Relaxed structures from a DFT study of one Ar atom in amorphous GeS2

They can include metastable forms, forms that only their symmetry keeps from distorting, and reference structures, such as a clean host or a free molecule. Many lattices were held, and may come from another functional. Learned potentials proposed many of the starting structures, and made any amorphous part.

A cell of the film with one added Ar (1 Ar, 34 Ge and 68 S atoms), relaxed in r2SCAN+rVV10:
103
Lattice="14.9965 0.2922 0.1177 0.3114 13.8391 -0.1146 0.1406 -0.1104 13.7035" pbc="T T T"
S 11.974 0.407 0.248
Ge 11.659 5.305 0.4
S 3.37 3.657 0.452
S 12.605 10.488 0.479
Ge 1.782 1.657 0.559
S 1.597 10.219 0.61
S 8.569 1.985 0.932
S 6.231 5.565 0.891
S 3.269 13.867 1.16
S 9.644 5.581 1.263
Ge 12.394 12.457 1.429
Ge 14.945 4.795 1.504
Ge 10.397 0.965 1.722
S 0.087 2.31 1.817
Ge 4.815 4.354 2.095
S 12.982 5.494 2.203
S 5.001 8.922 2.159
Ge 9.312 3.627 2.256
S 14.348 12.672 2.513
Ge 6.019 7 2.626
S 10.503 12.788 2.567
S 1.427 5.532 2.712
S 14.294 8.83 2.835
S 6.106 12.285 2.789
S 5.154 2.292 2.858
S 8.404 9.309 2.944
S 11.074 2.578 3.111
Ge 6.384 10.173 3.385
S 4.575 5.747 3.808
S 7.909 7.491 3.761
Ge 14.276 10.862 3.818
S 8.001 4.36 3.891
Ge 0.306 7.004 3.984
Ge 6.694 2.66 4.431
S 7.875 0.79 4.607
S 12.323 11.084 4.84
Ge 6.602 13.092 4.822
S 1.015 11.098 4.952
S 12.07 7.292 5.153
S 1.987 7.633 5.318
S 13.809 6.332 5.522
S 6.069 10.073 5.609
S 4.709 13.73 5.819
S 7.557 11.444 5.985
Ge 12.334 9.3 6.161
S 1.348 1.22 6.319
Ge 1.013 9.359 6.323
S 5.919 3.404 6.391
S 12.901 2.48 6.621
S 9.495 3.103 6.576
S 10.393 9.873 7.094
S 2.715 4.465 7.217
S 9.365 6.39 7.636
S 14.093 9.255 7.554
Ge 7.585 2.666 7.675
Ge 14.56 1.527 7.796
S 2.44 10.209 7.781
Ge 11.092 2.322 7.9
Ge 5.124 0.091 8.05
Ge 2.231 2.423 7.982
S 14.376 13.23 8.135
S 7.311 0.53 8.221
S 10.466 0.295 8.497
S 4.471 7.226 8.562
Ge 9.89 8.342 8.598
Ge 2.986 5.642 9.078
S 5.386 12.02 9.087
S 3.916 1.582 9.184
Ge 2.824 8.574 9.239
S 0.43 2.476 9.304
Ge 9.33 5.085 9.434
S 1.261 6.991 9.542
S 7.965 8.961 9.486
Ge 12.599 13.509 9.523
S 7.521 3.8 9.595
S 11.283 3.896 9.564
S 11.666 8.039 9.897
Ge 14.73 11.252 10.247
S 12.325 11.485 10.269
S 12.911 1.391 10.848
S 3.451 4.309 10.824
S 8.753 12.386 10.752
S 3.229 9.809 11.037
Ge 6.506 12.55 11.019
Ge 8.323 10.26 11.277
S 9.182 5.845 11.526
Ge 10.882 2.371 11.574
Ar 6.044 7.13 11.647
Ge 10.602 7.55 11.77
S 14.9 8.943 12.006
S 1.882 1.338 12.134
S 5.457 0.46 12.177
S 6.317 10.606 12.154
S 15.055 12.602 12.201
Ge 3.598 13.248 12.471
Ge 2.043 8.745 12.585
Ge 2.552 5.101 12.726
S 9.621 9.277 12.783
S 0.374 4.761 12.867
S 12.436 3.44 12.997
S 12.263 7.15 13.157
Ge 14.793 10.784 13.364
S 3.22 7.062 13.478

A cell of the film with one added Ar (1 Ar, 34 Ge and 68 S atoms), relaxed in r2SCAN+rVV10:
103
Lattice="14.9965 0.2922 0.1177 0.3114 13.8391 -0.1146 0.1406 -0.1104 13.7035" pbc="T T T"
S 12.041 0.381 0.34
Ge 11.639 5.287 0.344
S 3.303 3.638 0.441
Ar 8.408 12.332 0.382
Ge 1.691 1.637 0.543
S 12.541 10.468 0.627
S 1.532 10.028 0.681
S 6.176 5.573 0.768
S 8.667 1.928 1.028
S 9.617 5.568 1.186
S 3.156 13.848 1.183
Ge 14.929 4.85 1.466
Ge 12.488 12.464 1.567
Ge 10.539 1.015 1.857
S 15.006 2.653 1.897
Ge 4.818 4.32 2.008
S 12.97 5.59 2.132
S 4.866 8.871 2.113
Ge 9.352 3.653 2.264
Ge 5.965 6.983 2.526
S 14.501 12.608 2.538
S 1.459 5.583 2.616
S 5.212 2.253 2.717
S 8.275 9.362 2.789
S 5.84 12.246 2.794
S 14.275 8.804 2.926
S 10.748 12.926 2.878
S 11.168 2.722 3.145
Ge 6.242 10.141 3.328
S 7.878 7.514 3.598
S 4.597 5.682 3.744
S 7.992 4.345 3.872
Ge 14.361 10.838 3.888
Ge 0.349 6.963 3.994
Ge 6.695 2.609 4.347
S 7.799 0.691 4.539
Ge 6.479 13.043 4.788
S 12.42 11.079 4.931
S 1.117 11.031 5.001
S 12.125 7.217 5.19
S 2.035 7.563 5.319
S 13.868 6.249 5.518
S 6.003 9.989 5.558
S 4.6 13.702 5.785
S 7.468 11.389 5.916
Ge 12.388 9.237 6.174
S 1.305 1.291 6.306
S 5.872 3.313 6.3
Ge 1.069 9.278 6.355
S 9.44 2.95 6.543
S 12.84 2.447 6.634
S 10.374 9.747 6.997
S 2.779 4.497 7.253
S 9.318 6.206 7.516
Ge 7.509 2.555 7.613
S 14.143 9.182 7.585
S 2.574 10.105 7.736
Ge 14.528 1.54 7.803
Ge 11.033 2.217 7.902
Ge 5.026 0.037 8.008
Ge 2.203 2.461 7.985
S 14.42 13.231 8.144
S 7.227 0.423 8.159
Ge 9.84 8.172 8.448
S 10.464 0.174 8.497
S 4.598 7.192 8.942
S 5.215 11.937 8.982
S 3.87 1.542 9.168
Ge 3.025 5.622 9.154
S 0.389 2.527 9.292
Ge 2.874 8.568 9.313
S 7.899 8.754 9.331
Ge 9.223 4.976 9.371
S 7.407 3.701 9.522
S 1.288 6.992 9.511
Ge 12.623 13.43 9.517
S 11.172 3.792 9.573
S 11.607 7.854 9.754
Ge 14.759 11.163 10.334
S 12.354 11.401 10.26
S 8.587 12.219 10.526
S 3.334 4.156 10.808
S 12.883 1.321 10.861
Ge 6.359 12.344 10.913
S 3.017 9.968 11.033
Ge 8.235 10.095 11.084
S 8.996 5.832 11.422
Ge 10.851 2.268 11.614
Ge 10.521 7.451 11.635
S 6.199 10.322 11.922
S 14.828 8.899 12.02
S 1.806 1.277 12.124
S 5.379 0.215 12.185
S 15.007 12.507 12.315
Ge 3.465 13.146 12.511
Ge 2.001 8.717 12.557
S 9.631 9.248 12.586
Ge 2.559 5.085 12.687
S 0.369 4.886 12.852
S 12.422 3.392 12.99
S 3.47 7.075 12.999
S 12.203 7.092 13.011
Ge 14.724 10.681 13.459

A cell of the film (34 Ge and 68 S atoms), relaxed in r2SCAN+rVV10:
102
Lattice="14.9965 0.2922 0.1177 0.3114 13.8391 -0.1146 0.1406 -0.1104 13.7035" pbc="T T T"
S 11.933 0.326 0.21
S 3.338 3.67 0.437
Ge 11.661 5.251 0.381
Ge 1.744 1.657 0.543
S 12.539 10.398 0.479
S 1.533 9.996 0.649
S 6.212 5.581 0.788
S 8.549 1.936 0.911
S 9.64 5.521 1.222
S 3.216 13.862 1.156
Ge 12.344 12.382 1.403
Ge 14.953 4.848 1.483
Ge 10.372 0.907 1.693
S 15.066 2.654 1.913
Ge 4.831 4.36 2.034
S 4.993 8.923 2.058
Ge 9.309 3.575 2.228
S 12.975 5.503 2.187
Ge 6.019 7.01 2.532
S 14.297 12.619 2.483
S 10.462 12.735 2.547
S 1.45 5.63 2.63
S 6.094 12.287 2.719
S 5.164 2.294 2.793
S 14.2 8.818 2.885
S 8.398 9.319 2.857
S 11.07 2.521 3.074
Ge 6.371 10.17 3.295
S 4.607 5.753 3.745
S 7.91 7.493 3.662
Ge 14.224 10.855 3.846
S 8.001 4.336 3.851
Ge 0.297 7.01 3.976
Ge 6.692 2.637 4.389
S 7.865 0.762 4.562
Ge 6.587 13.067 4.764
S 0.985 11.102 4.942
S 12.283 11.073 4.888
S 12.085 7.245 5.22
S 1.991 7.651 5.274
S 13.846 6.306 5.539
S 6.045 10.047 5.515
S 4.689 13.697 5.76
S 7.537 11.407 5.913
Ge 12.33 9.275 6.197
S 1.332 1.315 6.258
Ge 1.02 9.359 6.31
S 5.905 3.356 6.35
S 12.872 2.531 6.632
S 9.473 3.053 6.57
S 10.356 9.81 7.095
S 2.803 4.517 7.215
Ge 7.558 2.604 7.646
S 9.303 6.311 7.62
S 14.114 9.256 7.57
S 2.547 10.176 7.681
Ge 14.562 1.579 7.765
Ge 11.074 2.306 7.912
Ge 2.245 2.473 7.937
Ge 5.1 0.043 7.995
S 14.43 13.272 8.085
S 7.291 0.462 8.172
S 10.491 0.262 8.499
Ge 9.825 8.264 8.578
S 4.585 7.234 8.854
S 5.339 11.961 9.017
S 3.892 1.531 9.131
Ge 3.024 5.657 9.112
Ge 2.863 8.611 9.235
S 0.445 2.538 9.261
Ge 9.252 5.028 9.438
S 1.284 7.029 9.437
S 7.896 8.86 9.48
Ge 12.66 13.487 9.484
S 7.464 3.712 9.578
S 11.224 3.873 9.59
S 11.595 7.973 9.882
S 12.381 11.462 10.236
Ge 14.784 11.203 10.299
S 8.675 12.299 10.741
S 12.948 1.37 10.824
S 3.319 4.186 10.771
S 3.059 9.983 10.978
Ge 6.425 12.442 10.977
Ge 8.255 10.171 11.258
S 9.02 5.855 11.498
Ge 10.911 2.293 11.586
Ge 10.524 7.489 11.752
S 14.861 8.917 11.939
S 1.827 1.315 12.121
S 6.22 10.473 12.08
S 5.395 0.35 12.154
S 15.043 12.521 12.299
Ge 2.029 8.733 12.496
Ge 3.519 13.206 12.473
Ge 2.575 5.103 12.674
S 9.573 9.228 12.771
S 0.383 4.911 12.871
S 3.5 7.093 12.944
S 12.465 3.385 13
S 12.225 7.081 13.089
Ge 14.746 10.677 13.407

A cell of the film with one added Ar (1 Ar, 34 Ge and 68 S atoms), relaxed in r2SCAN+rVV10:
103
Lattice="14.6854 0.0583 -0.0755 0.0581 14.6414 -0.42 -0.0757 -0.42 13.9816" pbc="T T T"
Ge 13.593 11.769 -0.197
S 0.354 10.089 0.053
S 9.802 14.102 0.441
S 8.098 6.051 0.545
S 7.578 11.129 0.492
Ge 7.582 13.339 0.516
S 14.567 13.587 0.638
S 11.731 10.994 0.838
Ge 7.428 3.958 0.941
Ar 3.293 1.024 0.988
Ge 1.584 7.256 1.123
S 3.049 8.949 1.116
S 9.296 3.013 1.796
S 2.387 5.383 2.045
Ge 10.896 12.662 1.956
S 3.214 12.224 2.068
S 5.616 3.863 2.226
Ge 8.95 0.965 2.534
Ge 7.736 7.001 2.537
S 5.616 7.609 2.488
S 14.616 7.68 2.493
Ge 1.117 12.872 2.48
S 6.931 0.042 2.614
Ge 8.042 10.596 2.62
S 9.181 8.692 2.696
Ge 2.477 10.244 2.845
S 12.216 14.046 3.034
S 0.431 10.97 3.437
Ge 0.762 5.772 3.526
S 9.485 12.029 3.535
S 13.948 4.202 3.699
S 6.243 11.009 3.83
S 0.867 0.189 3.982
S 4.637 14.206 4.095
Ge 6.5 4.336 4.205
S 8.342 5.586 4.156
Ge 5.408 8.973 4.246
Ge 10.511 0.604 4.421
S 3.269 9.34 4.734
S 7.218 2.423 5.134
S 11.516 2.431 5.153
Ge 2.645 0.358 5.294
S 4.885 5.282 5.424
S 3.358 2.488 5.55
Ge 5.293 1.374 5.635
S 1.347 5.954 5.668
Ge 14.286 4.632 5.867
S 6.551 8.524 6.076
S 11.867 11.605 6.149
S 14.016 8.574 6.272
S 9.715 -0.116 6.377
S 10.289 8.28 6.398
S 12.418 5.428 6.761
Ge 6.163 6.444 6.824
Ge 12.235 9.452 6.835
S 2.224 14.151 6.872
S 0.193 2.699 6.974
Ge 11.316 1.299 7.103
S 8.153 5.607 7.387
S 4.831 11.679 7.365
S 13.201 0.166 7.518
S 5.892 0.62 7.628
S 8.675 11.087 7.716
Ge 4.299 13.844 7.684
Ge 12.537 12.817 7.846
Ge 9.615 9.141 8.302
S 3.13 10.951 8.251
S 14.567 12.043 8.5
S 10.52 2.625 8.674
Ge 11.897 4.404 8.685
S 5.331 6.623 8.888
Ge 0.627 3.377 9.046
S 2.186 4.996 9.156
S 11.661 9.6 9.151
Ge 7.517 6.349 9.38
Ge 9.211 12.347 9.43
S 11.067 13.555 9.379
S 7.47 13.741 9.579
S 10.735 5.956 9.698
Ge 12.702 7.331 9.768
S 4.106 14.019 9.915
S 5.087 2.909 10.027
S 8.347 8.338 9.954
S 1.504 1.591 10.065
S 13.566 4.132 10.145
Ge 3.563 11.882 10.259
S 0.546 9.046 10.408
Ge 0.098 11.233 10.655
Ge 3.315 4.021 10.818
S 5.354 10.747 11.008
S 8.013 4.992 11.074
Ge 6.896 12.329 11.196
S 8.908 11.365 11.444
Ge 6.1 4.048 11.634
S 12.944 11.861 11.714
S 1.88 12.095 11.716
S 1.896 2.607 11.818
S 12.392 7.776 12.095
S 4.389 5.354 12.274
Ge 14.484 8.306 12.311
S 6.3 13.699 12.874
S 1.045 6.444 12.961
S 6.759 2.47 13.09

A cell of the film with one added Ar (1 Ar, 34 Ge and 68 S atoms), relaxed in r2SCAN+rVV10:
103
Lattice="14.6854 0.0583 -0.0755 0.0581 14.6414 -0.42 -0.0757 -0.42 13.9816" pbc="T T T"
Ge 13.595 11.773 -0.194
S 0.355 10.092 0.055
S 9.811 14.113 0.441
S 8.11 6.062 0.548
S 7.583 11.141 0.499
Ge 7.591 13.351 0.521
S 14.57 13.59 0.642
S 11.732 11 0.84
Ge 7.448 3.966 0.941
Ge 1.583 7.256 1.129
S 3.047 8.95 1.121
S 9.319 3.024 1.795
Ge 10.902 12.671 1.959
S 2.387 5.385 2.053
S 3.212 12.225 2.075
S 5.629 3.866 2.218
Ge 8.965 0.977 2.534
Ge 7.741 7.011 2.54
S 5.622 7.619 2.487
S 14.613 7.678 2.498
Ge 1.116 12.873 2.487
S 6.945 0.056 2.619
Ge 8.046 10.606 2.627
S 9.186 8.702 2.704
Ge 2.474 10.244 2.849
S 12.223 14.054 3.037
S 0.429 10.973 3.445
Ge 0.76 5.771 3.531
S 9.491 12.039 3.539
S 13.948 4.199 3.703
S 6.247 11.017 3.839
S 0.879 0.203 3.969
S 4.64 14.22 4.081
Ge 6.503 4.341 4.202
S 8.345 5.592 4.157
Ge 5.41 8.979 4.248
Ge 10.518 0.61 4.425
S 3.271 9.342 4.737
S 7.221 2.432 5.137
S 11.523 2.435 5.167
Ge 2.649 0.363 5.294
S 4.885 5.288 5.417
Ge 5.297 1.378 5.636
S 3.36 2.491 5.571
S 1.345 5.951 5.674
Ge 14.285 4.627 5.871
S 6.552 8.525 6.078
S 11.869 11.604 6.155
S 14.016 8.571 6.284
S 9.719 -0.113 6.38
S 10.288 8.282 6.404
S 12.418 5.423 6.767
Ge 6.162 6.445 6.822
Ge 12.235 9.451 6.842
S 2.23 14.137 6.864
S 0.191 2.696 6.982
Ge 11.321 1.297 7.113
S 8.152 5.609 7.387
S 4.838 11.67 7.367
S 13.206 0.164 7.525
S 5.902 0.608 7.621
S 8.675 11.093 7.722
Ge 4.305 13.836 7.677
Ge 12.54 12.815 7.853
Ge 9.614 9.146 8.307
S 3.135 10.946 8.253
S 14.57 12.038 8.503
S 10.529 2.619 8.69
Ge 11.9 4.403 8.694
S 5.328 6.619 8.886
Ge 0.627 3.374 9.055
S 2.197 4.979 9.163
S 11.66 9.603 9.158
Ge 7.515 6.351 9.38
Ge 9.211 12.355 9.436
S 11.07 13.558 9.384
S 7.472 13.752 9.586
S 10.736 5.956 9.702
Ge 12.703 7.332 9.772
S 4.106 14.02 9.906
S 5.095 2.893 10.034
S 8.341 8.342 9.955
S 1.492 1.579 10.07
S 13.572 4.143 10.154
Ge 3.564 11.885 10.258
S 0.547 9.042 10.412
Ge 0.102 11.229 10.658
Ge 3.319 3.998 10.826
S 5.357 10.755 11.011
S 8.014 4.995 11.074
Ge 6.895 12.341 11.203
S 8.906 11.374 11.451
Ge 6.107 4.041 11.636
S 12.948 11.863 11.715
S 1.884 12.09 11.716
S 1.892 2.588 11.825
S 12.394 7.774 12.1
S 4.389 5.335 12.28
Ge 14.486 8.304 12.316
S 6.299 13.708 12.884
Ar 12.397 1.355 13.03
S 1.046 6.442 12.967
S 6.792 2.472 13.089

A cell of the film with one added Ar (1 Ar, 34 Ge and 68 S atoms), relaxed in r2SCAN+rVV10:
103
Lattice="14.6854 0.0583 -0.0755 0.0581 14.6414 -0.42 -0.0757 -0.42 13.9816" pbc="T T T"
Ge 13.593 11.771 -0.197
Ar 13.289 2.517 0.125
S 0.351 10.087 0.053
S 9.813 14.113 0.445
S 8.111 6.064 0.542
S 7.591 11.14 0.498
Ge 7.592 13.35 0.525
S 14.571 13.584 0.641
S 11.73 11.002 0.839
Ge 7.445 3.969 0.936
Ge 1.561 7.246 1.127
S 3.036 8.932 1.121
S 9.315 3.025 1.792
S 2.363 5.371 2.046
Ge 10.906 12.672 1.963
S 3.214 12.213 2.068
S 5.626 3.87 2.214
Ge 8.967 0.979 2.535
Ge 7.746 7.013 2.535
S 5.626 7.62 2.479
S 14.586 7.663 2.493
Ge 1.12 12.867 2.483
S 6.947 0.055 2.622
Ge 8.054 10.602 2.625
S 9.198 8.699 2.695
Ge 2.473 10.235 2.846
S 12.225 14.056 3.043
S 0.43 10.969 3.444
Ge 0.737 5.757 3.527
S 9.493 12.038 3.541
S 13.929 4.183 3.712
S 6.252 11.013 3.832
S 0.884 0.2 3.962
S 4.641 14.218 4.08
Ge 6.502 4.344 4.197
S 8.344 5.594 4.154
Ge 5.413 8.978 4.243
Ge 10.517 0.611 4.431
S 3.274 9.338 4.734
S 7.22 2.435 5.132
S 11.52 2.434 5.177
Ge 2.65 0.363 5.291
S 4.884 5.29 5.412
Ge 5.298 1.378 5.631
S 3.36 2.491 5.563
S 1.337 5.938 5.666
Ge 14.279 4.615 5.879
S 6.555 8.526 6.073
S 11.868 11.607 6.151
S 14.007 8.564 6.262
S 9.715 -0.116 6.382
S 10.283 8.284 6.398
S 12.421 5.421 6.784
Ge 6.162 6.446 6.818
Ge 12.232 9.451 6.83
S 2.23 14.138 6.861
S 0.192 2.69 6.994
Ge 11.313 1.295 7.122
S 8.151 5.61 7.384
S 4.842 11.673 7.36
S 13.202 0.165 7.533
S 5.9 0.614 7.619
S 8.675 11.094 7.722
Ge 4.306 13.838 7.671
Ge 12.538 12.812 7.852
S 3.139 10.947 8.244
Ge 9.614 9.146 8.303
S 14.567 12.027 8.497
S 10.513 2.619 8.693
Ge 11.892 4.396 8.706
S 5.326 6.622 8.881
Ge 0.617 3.372 9.069
S 11.664 9.599 9.148
S 2.173 4.992 9.177
Ge 7.513 6.354 9.376
Ge 9.211 12.353 9.438
S 11.07 13.554 9.385
S 7.472 13.75 9.588
S 10.731 5.958 9.703
Ge 12.7 7.328 9.768
S 4.107 14.02 9.901
S 5.086 2.907 10.028
S 8.341 8.343 9.952
S 1.495 1.583 10.082
S 13.556 4.122 10.171
Ge 3.565 11.885 10.251
S 0.55 9.038 10.41
Ge 0.102 11.226 10.655
Ge 3.314 4.013 10.827
S 5.356 10.756 11.01
S 8.012 4.998 11.069
Ge 6.896 12.34 11.206
S 8.907 11.372 11.453
Ge 6.103 4.048 11.632
S 12.951 11.868 11.713
S 1.885 12.091 11.709
S 1.9 2.596 11.834
S 12.385 7.784 12.092
S 4.39 5.348 12.277
Ge 14.479 8.303 12.311
S 6.301 13.707 12.887
S 1.028 6.433 12.964
S 6.787 2.477 13.084

A cell of the film with one added Ar (1 Ar, 34 Ge and 68 S atoms), relaxed in r2SCAN+rVV10:
103
Lattice="14.6854 0.0583 -0.0755 0.0581 14.6414 -0.42 -0.0757 -0.42 13.9816" pbc="T T T"
Ge 13.585 11.762 -0.198
S 0.352 10.087 0.05
Ar 12.628 4.868 0.153
S 9.809 14.107 0.44
S 8.121 6.06 0.548
S 7.58 11.136 0.493
Ge 7.588 13.345 0.513
S 14.556 13.577 0.642
S 11.722 10.99 0.837
Ge 7.449 3.967 0.94
Ge 1.554 7.243 1.12
S 3.03 8.926 1.123
S 9.312 3.02 1.805
S 2.347 5.365 2.039
Ge 10.898 12.663 1.958
S 3.201 12.207 2.07
S 5.626 3.876 2.211
Ge 8.961 0.97 2.533
Ge 7.743 7.01 2.538
S 5.622 7.616 2.479
S 14.58 7.668 2.483
Ge 1.106 12.859 2.484
S 6.94 0.051 2.61
Ge 8.039 10.603 2.623
S 9.184 8.703 2.702
Ge 2.461 10.228 2.848
S 12.216 14.045 3.041
S 0.417 10.96 3.445
Ge 0.721 5.758 3.517
S 9.481 12.037 3.536
S 13.91 4.189 3.704
S 6.239 11.013 3.831
S 0.871 0.192 3.961
S 4.632 14.216 4.064
Ge 6.499 4.343 4.198
S 8.342 5.592 4.157
Ge 5.405 8.974 4.242
Ge 10.507 0.599 4.428
S 3.266 9.329 4.734
S 7.214 2.429 5.126
S 11.508 2.426 5.169
Ge 2.643 0.356 5.282
S 4.883 5.286 5.417
Ge 5.291 1.372 5.619
S 3.353 2.484 5.559
S 1.327 5.938 5.655
Ge 14.269 4.616 5.869
S 6.55 8.524 6.072
S 11.866 11.596 6.145
S 14.006 8.556 6.262
S 9.708 -0.122 6.383
S 10.281 8.274 6.397
S 12.409 5.417 6.777
Ge 6.161 6.445 6.82
Ge 12.23 9.441 6.828
S 2.226 14.127 6.85
S 0.182 2.687 6.977
Ge 11.31 1.289 7.115
S 8.151 5.608 7.385
S 4.834 11.662 7.355
S 13.197 0.156 7.521
S 5.897 0.6 7.604
S 8.673 11.087 7.714
Ge 4.302 13.828 7.662
Ge 12.534 12.805 7.844
S 3.13 10.94 8.24
Ge 9.612 9.14 8.299
S 14.563 12.027 8.495
S 10.519 2.612 8.692
Ge 11.895 4.392 8.701
S 5.328 6.621 8.884
Ge 0.624 3.364 9.05
S 11.661 9.594 9.146
S 2.189 4.976 9.153
Ge 7.514 6.35 9.377
Ge 9.207 12.346 9.429
S 11.067 13.546 9.379
S 7.468 13.744 9.576
S 10.736 5.949 9.71
Ge 12.699 7.325 9.769
S 4.104 14.014 9.891
S 5.105 2.898 10.022
S 8.342 8.341 9.951
S 1.5 1.573 10.059
S 13.569 4.123 10.156
Ge 3.558 11.881 10.245
S 0.546 9.041 10.407
Ge 0.095 11.227 10.653
Ge 3.325 3.999 10.809
S 5.35 10.751 11.001
S 8.015 5 11.074
Ge 6.89 12.334 11.194
S 8.9 11.366 11.445
Ge 6.109 4.043 11.633
S 12.941 11.858 11.711
S 1.879 12.094 11.705
S 1.907 2.583 11.811
S 12.383 7.788 12.092
S 4.387 5.332 12.272
Ge 14.479 8.304 12.308
S 6.299 13.705 12.875
S 1.034 6.438 12.953
S 6.799 2.474 13.085

A cell of the film with one added Ar (1 Ar, 34 Ge and 68 S atoms), relaxed in r2SCAN+rVV10:
103
Lattice="14.6854 0.0583 -0.0755 0.0581 14.6414 -0.42 -0.0757 -0.42 13.9816" pbc="T T T"
Ge 13.599 11.734 -0.198
S 0.366 10.059 0.051
S 9.806 14.071 0.438
S 8.11 6.023 0.549
S 7.581 11.098 0.489
Ge 7.585 13.308 0.511
S 14.568 13.551 0.642
S 11.735 10.958 0.832
Ar 3.276 0.943 0.91
Ge 7.443 3.929 0.943
Ge 1.594 7.226 1.121
S 3.055 8.921 1.124
S 9.306 2.982 1.806
S 2.391 5.348 2.04
Ge 10.897 12.625 1.951
S 3.21 12.19 2.08
S 5.626 3.837 2.223
Ge 8.956 0.931 2.534
Ge 7.743 6.974 2.54
S 5.622 7.578 2.49
S 14.625 7.65 2.49
Ge 1.114 12.84 2.49
S 6.934 0.012 2.608
Ge 8.039 10.568 2.619
S 9.183 8.667 2.697
Ge 2.471 10.21 2.854
S 12.218 14.008 3.031
S 0.427 10.94 3.449
Ge 0.768 5.741 3.522
S 9.486 11.998 3.531
S 13.951 4.175 3.695
S 6.242 10.979 3.832
S 0.867 0.165 3.978
S 4.637 14.184 4.084
Ge 6.512 4.308 4.203
S 8.353 5.559 4.157
Ge 5.409 8.942 4.249
Ge 10.514 0.565 4.422
S 3.27 9.302 4.739
S 7.227 2.393 5.126
S 11.524 2.39 5.156
Ge 2.647 0.338 5.288
S 4.897 5.252 5.423
S 3.363 2.466 5.543
Ge 5.298 1.35 5.623
S 1.357 5.917 5.664
Ge 14.292 4.599 5.863
S 6.551 8.496 6.082
S 11.874 11.568 6.137
S 14.016 8.531 6.244
S 9.718 -0.153 6.378
S 10.29 8.244 6.388
S 12.425 5.392 6.763
Ge 6.175 6.413 6.824
Ge 12.24 9.412 6.816
S 2.231 14.124 6.863
S 0.201 2.666 6.966
Ge 11.323 1.256 7.105
S 4.844 11.655 7.345
S 8.167 5.575 7.383
S 13.213 0.126 7.511
S 5.899 0.595 7.614
S 8.685 11.053 7.713
Ge 4.308 13.818 7.668
Ge 12.549 12.774 7.836
S 3.144 10.924 8.23
Ge 9.626 9.105 8.295
S 14.575 11.987 8.487
S 10.534 2.583 8.679
Ge 11.912 4.361 8.687
S 5.346 6.585 8.89
Ge 0.647 3.346 9.035
S 2.207 4.962 9.148
S 11.676 9.561 9.136
Ge 7.533 6.312 9.379
Ge 9.224 12.318 9.423
S 11.085 13.517 9.371
S 7.489 13.72 9.569
S 10.753 5.917 9.696
Ge 12.719 7.294 9.758
S 4.118 13.99 9.898
S 1.526 1.556 10.045
S 5.117 2.878 10.018
S 8.36 8.304 9.95
S 13.588 4.098 10.14
Ge 3.574 11.854 10.239
S 0.567 9.007 10.405
Ge 0.109 11.192 10.648
Ge 3.339 3.982 10.804
S 5.37 10.725 10.987
S 8.032 4.961 11.075
Ge 6.908 12.31 11.185
S 8.917 11.339 11.438
Ge 6.121 4.013 11.633
S 12.956 11.821 11.709
S 1.892 12.063 11.697
S 1.919 2.565 11.801
S 12.408 7.745 12.086
S 4.403 5.311 12.27
Ge 14.5 8.274 12.308
S 6.308 13.672 12.867
S 1.06 6.412 12.959
S 6.788 2.438 13.089

A cell of the film with one added Ar (1 Ar, 34 Ge and 68 S atoms), relaxed in r2SCAN+rVV10:
103
Lattice="14.6854 0.0583 -0.0755 0.0581 14.6414 -0.42 -0.0757 -0.42 13.9816" pbc="T T T"
Ar 4.62 10.893 -0.32
Ge 13.626 11.791 -0.19
S 0.395 10.115 0.052
S 7.903 11.119 0.427
Ge 7.672 13.321 0.434
S 9.85 14.175 0.444
S 8.096 6.076 0.54
S 14.569 13.572 0.735
S 11.736 11.032 0.805
Ge 7.407 3.988 0.937
Ge 1.404 7.175 1.181
S 2.891 8.824 1.346
S 9.25 3.027 1.83
S 2.222 5.278 2.034
Ge 10.909 12.69 1.955
S 5.577 3.927 2.2
S 3.092 12.163 2.318
S 6.917 -0.03 2.54
Ge 7.716 7.038 2.526
S 5.588 7.631 2.461
S 14.415 7.552 2.528
Ge 8.906 0.97 2.551
Ge 8.073 10.622 2.599
Ge 1.001 12.83 2.647
S 9.18 8.704 2.729
Ge 2.315 10.175 3.031
S 12.192 14.092 3.06
S 9.508 12.048 3.545
Ge 0.642 5.672 3.554
S 0.272 10.929 3.599
S 6.193 11.043 3.686
S 13.872 4.085 3.795
S 0.794 0.206 4.048
S 8.322 5.622 4.141
S 4.596 14.27 4.082
Ge 6.473 4.389 4.177
Ge 5.388 9.011 4.213
Ge 10.457 0.607 4.457
S 3.278 9.315 4.862
S 7.198 2.462 5.064
S 11.433 2.446 5.209
Ge 2.61 0.432 5.298
S 4.88 5.336 5.421
S 3.331 2.565 5.497
Ge 5.267 1.448 5.589
S 1.3 5.911 5.668
Ge 14.251 4.593 5.94
S 6.597 8.577 6.009
S 11.912 11.576 6.134
S 14.03 8.524 6.306
S 9.695 -0.138 6.419
S 10.301 8.278 6.421
S 12.4 5.412 6.845
Ge 6.178 6.512 6.793
Ge 12.255 9.43 6.85
S 2.227 14.289 6.907
Ge 11.308 1.271 7.137
S 0.199 2.699 7.076
S 4.835 11.814 7.167
S 13.226 0.146 7.436
S 8.155 5.655 7.372
S 5.894 0.742 7.589
Ge 4.323 13.952 7.635
S 8.71 11.125 7.699
Ge 12.611 12.799 7.808
S 3.156 11.044 8.059
Ge 9.629 9.174 8.312
S 14.638 12.028 8.476
S 10.547 2.567 8.756
Ge 11.884 4.378 8.763
S 5.335 6.696 8.854
Ge 0.614 3.412 9.139
S 2.138 5.062 9.24
S 11.679 9.611 9.163
Ge 7.511 6.388 9.367
Ge 9.298 12.409 9.379
S 11.179 13.563 9.356
S 7.61 13.864 9.541
S 10.712 5.944 9.747
Ge 12.677 7.325 9.815
S 4.159 14.051 9.864
S 5.049 2.964 10.034
S 8.366 8.364 9.965
Ge 3.648 11.89 10.088
S 1.517 1.638 10.156
S 13.545 4.141 10.238
S 0.532 9.006 10.411
S 5.542 10.772 10.554
Ge 0.17 11.21 10.631
Ge 3.304 4.082 10.87
S 8.004 5.013 11.05
Ge 6.971 12.377 11.072
S 8.978 11.418 11.383
Ge 6.096 4.078 11.636
S 2.021 12.008 11.625
S 13.056 11.933 11.708
S 1.909 2.665 11.903
S 12.358 7.843 12.135
S 4.412 5.406 12.303
Ge 14.466 8.322 12.332
S 6.298 13.616 12.819
S 0.99 6.438 12.986
S 6.772 2.493 13.08
